Relaxed structures from a DFT study of these cases:
- SiHCl3 adsorbed on amorphous Al2O3 with 7.2 OH per nm²
- the reaction O-H* + SiHCl3 → O-SiHCl2* + HCl on amorphous Al2O3 with 7.2 OH per nm²
- the reaction SiHCl3 → SiHCl2* + Cl* on amorphous Al2O3 with 7.2 OH per nm²
- the reaction O-H* + SiHCl3 → O-SiCl3* + H2 on amorphous Al2O3 with 7.2 OH per nm²

They can include metastable forms and reference structures, such as a clean host or a free molecule. Learned potentials proposed many of the starting structures, and made any amorphous part.

A slab (Al36H14O61), relaxed in r2SCAN+rVV10 with the first 52 atoms held:
111
Lattice="10.3634 0 0 -0.0736 10.699 0 0 0 30" pbc="T T F"
H 0.559 4.656 6
H 9.607 0.713 6.198
H 5.632 10.403 6.731
O 0.467 5.129 6.828
O 9.748 10.666 6.761
H 9.216 6.821 7.071
O 5.081 10.394 7.52
H 5.85 3.325 7.611
H 1.074 0.032 7.696
O 8.667 6.339 7.703
O 9.895 2.857 7.856
O 7.309 9.059 7.923
O 7.394 1.112 8.008
O 5.21 2.731 8.013
O 2.407 3.369 8.13
Al 9.449 4.684 8.081
Al 1.776 5.05 8.104
O 2.843 6.349 8.106
Al 8.641 10.293 8.097
O 1.708 0.529 8.281
Al 1.059 2.227 8.485
Al 5.694 1.061 8.626
O 7.882 4.029 8.639
O 9.609 8.793 8.656
Al 8.473 2.212 8.85
Al 5.698 9.097 8.78
Al 8.071 7.672 8.858
O 3.776 9.044 9.201
Al 3.864 3.176 9.336
O 0.419 4.942 9.326
O 9.387 0.712 9.424
Al 3.141 7.388 9.432
O 4.031 1.361 9.509
O 6.329 7.542 9.528
Al 2.936 10.63 9.5
O 5.972 10.427 9.972
Al 6.879 4.149 10.114
O 0.801 2.328 10.245
O 5.134 4.168 10.174
Al 10.305 8.272 10.16
O 1.593 7.613 10.329
O 9.011 7.104 10.36
O 7.605 2.534 10.503
O 2.728 4.054 10.619
Al 0.226 0.58 10.739
O 4.096 6.629 10.674
Al 0.954 4.024 10.782
O 1.936 10.629 10.955
O 7.274 5.504 11.122
Al 5.875 6.843 11.183
O 9.971 9.604 11.252
Al 4.009 4.947 11.604
Al 5.863 10.114 11.642
Al 8.897 5.936 11.704
O 10.074 4.56 11.965
Al 8 1.79 12.092
Al 1.99 7.278 12.079
O 9.725 1.316 12.181
O 6.354 8.445 12.187
O 4.365 10.542 12.505
O 6.866 0.538 12.566
O 2.471 5.647 12.563
O 5.229 5.975 12.615
O 0.282 7.431 12.668
Al 2.537 10.393 12.686
O 4.496 3.605 12.821
Al 10.088 9.138 12.902
O 2.751 8.519 13.075
O 2.261 1.455 13.28
O 7.621 3.011 13.3
O 8.628 5.933 13.506
O 0.895 10.228 13.513
Al 0.353 1.208 13.702
Al 3.481 2.545 13.771
Al 9.725 4.389 13.845
Al 5.996 3.302 13.872
Al 7.06 8.527 13.868
O 8.809 8.586 13.936
Al 5.317 0.221 14.061
Al 2.261 5.399 14.29
Al 5.132 6.152 14.315
O 0.124 2.867 14.367
O 4.999 1.896 14.498
Al 9.943 7.069 14.459
O 0.568 5.545 14.576
H 1.601 3.334 14.841
O 2.545 3.706 14.79
O 6.485 7.154 14.791
O 6.566 9.973 14.779
O 9.384 0.75 14.854
O 6.031 4.731 14.928
O 3.489 6.547 14.886
Al 2.835 8.349 14.948
O 3.817 10.021 14.914
Al 7.633 5.668 15.088
O 0.969 8.076 15.186
O 8.643 4.219 15.362
Al 8.895 2.439 15.476
Al 8.006 0.024 15.726
O 8.845 6.783 15.945
H 3.832 10.126 15.881
H 0.755 8.498 16.028
O 7.561 1.612 16.293
H 8.562 7.652 16.312
O 3.054 8.586 16.697
O 8.434 9.403 16.783
O 9.854 2.666 17.203
H 9.872 3.628 17.309
H 2.916 7.854 17.296
H 8.199 9.462 17.71
H 9.118 2.342 17.752

A slab (Al36Cl3H13O61Si), relaxed in r2SCAN+rVV10 with the first 52 atoms held:
114
Lattice="10.3634 0 0 -0.0736 10.699 0 0 0 30" pbc="T T F"
H 0.559 4.656 6
H 9.607 0.713 6.198
H 5.632 10.403 6.731
O 0.467 5.129 6.828
O 9.748 10.666 6.761
H 9.216 6.821 7.071
O 5.081 10.394 7.52
H 5.85 3.325 7.611
H 1.074 0.032 7.696
O 8.667 6.339 7.703
O 9.895 2.857 7.856
O 7.309 9.059 7.923
O 7.394 1.112 8.008
O 5.21 2.731 8.013
O 2.407 3.369 8.13
Al 9.449 4.684 8.081
Al 1.776 5.05 8.104
O 2.843 6.349 8.106
Al 8.641 10.293 8.097
O 1.708 0.529 8.281
Al 1.059 2.227 8.485
Al 5.694 1.061 8.626
O 7.882 4.029 8.639
O 9.609 8.793 8.656
Al 8.473 2.212 8.85
Al 5.698 9.097 8.78
Al 8.071 7.672 8.858
O 3.776 9.044 9.201
Al 3.864 3.176 9.336
O 0.419 4.942 9.326
O 9.387 0.712 9.424
Al 3.141 7.388 9.432
O 4.031 1.361 9.509
O 6.329 7.542 9.528
Al 2.936 10.63 9.5
O 5.972 10.427 9.972
Al 6.879 4.149 10.114
O 0.801 2.328 10.245
O 5.134 4.168 10.174
Al 10.305 8.272 10.16
O 1.593 7.613 10.329
O 9.011 7.104 10.36
O 7.605 2.534 10.503
O 2.728 4.054 10.619
Al 0.226 0.58 10.739
O 4.096 6.629 10.674
Al 0.954 4.024 10.782
O 1.936 10.629 10.955
O 7.274 5.504 11.122
Al 5.875 6.843 11.183
O 9.971 9.604 11.252
Al 4.009 4.947 11.604
Al 5.881 10.119 11.641
Al 8.893 5.93 11.708
O 10.069 4.553 11.958
Al 8.006 1.813 12.089
Al 1.987 7.277 12.082
O 9.731 1.321 12.199
O 6.371 8.449 12.195
O 4.383 10.542 12.499
O 6.882 0.546 12.579
O 2.475 5.652 12.567
O 5.233 5.975 12.619
O 0.273 7.428 12.67
Al 2.548 10.397 12.689
O 4.485 3.601 12.8
Al 10.099 9.134 12.904
O 2.737 8.533 13.07
O 7.603 3.12 13.165
O 2.302 1.442 13.299
O 8.627 5.923 13.52
O 0.881 10.245 13.531
Al 0.378 1.231 13.705
Al 3.513 2.546 13.798
Al 6.01 3.35 13.787
Al 9.707 4.346 13.826
Al 7.071 8.511 13.875
Al 5.357 0.229 14.045
O 8.821 8.623 13.971
Al 2.264 5.396 14.299
Al 5.144 6.157 14.323
O 0.238 2.89 14.366
O 5.074 1.915 14.48
Al 9.954 7.043 14.468
O 0.563 5.519 14.555
H 1.641 3.34 14.848
O 2.596 3.716 14.807
O 6.502 7.149 14.807
O 6.627 9.993 14.792
O 9.383 0.873 14.923
O 6.037 4.725 14.915
O 3.498 6.556 14.88
Al 2.849 8.348 14.947
O 3.885 10 14.902
Al 7.651 5.615 15.11
O 0.982 8.055 15.18
O 8.643 4.124 15.344
Al 8.058 10.619 15.681
Al 9.297 2.515 15.768
O 8.861 6.731 15.948
H 3.912 10.09 15.873
H 0.8 8.429 16.052
H 8.582 7.575 16.364
O 7.593 1.49 16.486
O 3.044 8.616 16.689
O 8.514 9.363 16.789
O 10.14 2.418 17.26
H 2.993 7.899 17.318
H 0.062 3.201 17.727
H 8.696 9.592 17.703
Cl 4.968 0.973 17.829
Si 6.839 1.782 17.877
Cl 6.69 3.778 18.202
Cl 7.812 0.931 19.445

A slab (Al36Cl2H14O61Si), relaxed in r2SCAN+rVV10 with the first 52 atoms held:
114
Lattice="10.3634 0 0 -0.0736 10.699 0 0 0 30" pbc="T T F"
H 0.559 4.656 6
H 9.607 0.713 6.199
H 5.632 10.403 6.731
O 0.467 5.129 6.829
O 9.748 10.666 6.761
H 9.216 6.821 7.071
O 5.081 10.394 7.52
H 5.85 3.325 7.611
H 1.074 0.032 7.696
O 8.667 6.339 7.703
O 9.895 2.857 7.856
O 7.309 9.059 7.923
O 7.394 1.112 8.008
O 5.21 2.731 8.013
O 2.407 3.369 8.13
Al 9.449 4.684 8.081
Al 1.776 5.05 8.104
O 2.843 6.349 8.106
Al 8.641 10.293 8.097
O 1.708 0.529 8.281
Al 1.059 2.227 8.485
Al 5.694 1.061 8.626
O 7.882 4.029 8.639
O 9.609 8.793 8.656
Al 8.473 2.212 8.85
Al 5.698 9.097 8.78
Al 8.071 7.672 8.858
O 3.776 9.044 9.201
Al 3.864 3.176 9.336
O 0.419 4.942 9.326
O 9.387 0.712 9.424
Al 3.141 7.388 9.432
O 4.031 1.361 9.509
O 6.329 7.542 9.528
Al 2.936 10.63 9.5
O 5.972 10.427 9.972
Al 6.879 4.149 10.114
O 0.801 2.328 10.245
O 5.134 4.168 10.174
Al 10.305 8.272 10.16
O 1.593 7.613 10.329
O 9.011 7.104 10.36
O 7.605 2.534 10.503
O 2.728 4.054 10.619
Al 0.226 0.58 10.739
O 4.096 6.629 10.674
Al 0.954 4.024 10.781
O 1.936 10.629 10.955
O 7.274 5.504 11.122
Al 5.875 6.843 11.183
O 9.971 9.604 11.252
Al 4.009 4.947 11.604
Al 5.876 10.12 11.64
Al 8.893 5.928 11.706
O 10.07 4.553 11.96
Al 8.006 1.813 12.092
Al 1.992 7.282 12.079
O 9.729 1.314 12.209
O 6.364 8.452 12.193
O 4.379 10.552 12.499
O 6.873 0.55 12.581
O 2.475 5.655 12.559
O 5.237 5.969 12.617
O 0.284 7.437 12.674
Al 2.546 10.401 12.686
O 4.485 3.6 12.813
Al 10.101 9.14 12.902
O 2.75 8.534 13.065
O 7.602 3.109 13.183
O 2.295 1.448 13.297
O 8.628 5.931 13.514
O 0.892 10.24 13.525
Al 0.382 1.225 13.724
Al 3.505 2.546 13.81
Al 6.008 3.345 13.806
Al 9.708 4.358 13.836
Al 7.073 8.515 13.87
Al 5.362 0.231 14.037
O 8.821 8.616 13.953
Al 2.258 5.405 14.289
Al 5.144 6.153 14.32
O 0.202 2.886 14.382
O 5.063 1.911 14.501
Al 9.958 7.058 14.465
O 0.561 5.53 14.555
O 2.586 3.73 14.799
O 6.498 7.152 14.798
O 6.624 9.992 14.788
H 1.642 3.35 14.869
O 6.038 4.726 14.931
O 3.501 6.55 14.872
Al 2.862 8.344 14.937
O 3.909 9.977 14.907
O 9.428 0.831 14.959
Al 7.652 5.641 15.102
O 0.998 8.058 15.182
O 8.64 4.162 15.355
Al 9.21 2.515 15.74
Al 8.03 10.645 15.692
O 8.858 6.765 15.942
H 3.94 10.039 15.879
H 0.859 8.362 16.088
O 7.623 1.598 16.305
H 8.566 7.61 16.351
O 3.066 8.57 16.688
O 8.403 9.392 16.829
H 6.963 1.882 16.938
Cl 2.442 1.239 16.974
O 10.115 2.557 17.238
H 3.046 7.82 17.28
H 8.94 9.617 17.593
Si 0.853 1.885 18.131
Cl 0.145 0.202 19.105
H 1.404 2.76 19.173
